Relaxed structures: I-42d CuGaS2(110) on I4/mmm Rb2CaH4(001)

3 cells of CuGaS2(110) on 6 of Rb2CaH4(001), with [1-11] along [1-10]; the film is strained by +3.5% and −2.1% in the plane and −0.4% along its normal. The learned potential PET-MAD placed the film on the substrate, for up to three pairs of terminations. DFT then relaxed up to 6 Å on each side of the interface, with the rest of the substrate held and the rest of the film rigid, and the same atoms of each slab alone.

The strained slab of I-42d CuGaS2(110) alone (36 Cu, 36 Ga and 72 S atoms), relaxed in r2SCAN+rVV10:
144
Lattice="4.459 4.459 0 -13.3771 13.3771 0 0 0 34.56" pbc="T T F"
S -3.278 3.552 6.694
S -6.251 9.498 6.695
S -9.223 15.443 6.694
S 0.429 2.755 7.01
S -2.544 8.7 7.01
S -9.976 10.187 7.01
Ga 2.562 3.315 7.485
Cu -1.312 4.109 7.521
Ga -0.41 9.261 7.484
Cu -4.284 10.054 7.521
Ga -7.842 10.747 7.485
Cu -7.257 16 7.521
Cu 1.029 6.92 8.688
Cu -6.402 8.406 8.688
Cu -9.376 14.353 8.688
Ga 0.239 1.482 8.885
S 2.587 5.096 8.871
S -1.032 5.852 8.898
S -4.845 6.583 8.871
Ga -2.734 7.428 8.885
S -4.005 11.797 8.898
S -7.818 12.528 8.871
S -11.437 13.283 8.898
Ga -5.707 13.373 8.885
S -3.275 3.569 10.73
Cu 2.53 3.729 10.731
Ga -1.183 4.488 10.735
Cu -4.901 5.215 10.731
S -6.248 9.514 10.73
Ga -4.156 10.433 10.735
Cu -7.874 11.16 10.731
Ga -11.587 11.919 10.735
S -9.221 15.46 10.73
S 0.422 2.822 10.754
S -2.551 8.767 10.754
S -9.982 10.254 10.754
Cu 0.315 1.497 12.606
S 2.659 5.066 12.605
S -1.057 5.793 12.61
S -4.772 6.552 12.605
Ga 1.027 6.715 12.622
Cu -2.657 7.442 12.606
Ga -6.404 8.202 12.622
S -4.03 11.739 12.61
S -7.745 12.498 12.605
S -11.461 13.225 12.61
Cu -5.63 13.388 12.606
Ga -9.377 14.147 12.622
S 0.428 2.819 14.477
S -3.286 3.581 14.485
Ga 2.512 3.742 14.468
Cu -1.171 4.471 14.48
Ga -4.919 5.229 14.468
S -2.544 8.764 14.477
S -6.259 9.527 14.485
S -9.976 10.251 14.477
Cu -4.144 10.416 14.48
Ga -7.892 11.174 14.468
Cu -11.576 11.902 14.48
S -9.231 15.472 14.485
S 2.659 5.05 16.346
S -1.056 5.809 16.34
S -4.773 6.536 16.346
Cu 1.058 6.699 16.341
Cu -6.373 8.186 16.341
S -4.029 11.755 16.34
S -7.746 12.482 16.346
S -11.461 13.241 16.34
Cu -9.346 14.131 16.341
Ga 0.284 1.513 16.357
Ga -2.689 7.459 16.357
Ga -5.661 13.404 16.357
S 0.43 2.838 18.22
S -3.288 3.562 18.213
Cu 2.544 3.728 18.215
Ga -1.203 4.485 18.204
Cu -4.887 5.214 18.215
S -2.543 8.784 18.22
S -6.26 9.507 18.213
S -9.975 10.27 18.22
Ga -4.176 10.431 18.204
Cu -7.86 11.159 18.215
Ga -11.608 11.917 18.204
S -9.233 15.453 18.213
Cu 0.315 1.497 20.077
S 2.659 5.066 20.076
S -1.057 5.793 20.081
S -4.772 6.552 20.076
Ga 1.027 6.715 20.093
Cu -2.657 7.442 20.077
Ga -6.404 8.202 20.093
S -4.03 11.739 20.081
S -7.745 12.498 20.076
S -11.461 13.225 20.081
Cu -5.63 13.388 20.077
Ga -9.377 14.147 20.093
S 0.428 2.819 21.948
Ga 2.512 3.742 21.939
Ga -4.919 5.229 21.939
S -2.544 8.764 21.948
S -9.976 10.251 21.948
Ga -7.892 11.174 21.939
S -3.286 3.581 21.956
Cu -1.171 4.471 21.951
S -6.259 9.527 21.956
Cu -4.144 10.416 21.951
Cu -11.576 11.902 21.951
S -9.231 15.472 21.956
Ga 0.3 1.52 23.829
S 2.671 5.057 23.826
S -1.062 5.799 23.802
S -4.761 6.543 23.826
Cu 1.054 6.688 23.826
Ga -2.673 7.466 23.829
Cu -6.377 8.174 23.826
S -4.035 11.744 23.802
S -7.734 12.488 23.826
S -11.467 13.23 23.802
Ga -5.645 13.411 23.829
Cu -9.35 14.119 23.826
S 0.456 2.876 25.666
S -3.362 3.606 25.684
Ga -1.254 4.442 25.661
S -2.517 8.821 25.666
S -6.335 9.551 25.684
S -9.949 10.308 25.666
Ga -4.226 10.387 25.661
Ga -11.658 11.873 25.661
S -9.308 15.497 25.684
Cu 2.515 3.97 25.858
Cu -4.917 5.457 25.858
Cu -7.89 11.402 25.858
Cu 0.187 1.115 27.022
Cu -2.786 7.061 27.022
Cu -5.759 13.006 27.022
Ga 1.076 6.273 27.056
Ga -6.355 7.759 27.056
Ga -9.328 13.704 27.056
S -1.05 5.711 27.538
S -4.023 11.657 27.538
S -11.454 13.143 27.538
S 2.666 5.038 27.862
S -4.766 6.524 27.862
S -7.738 12.47 27.862
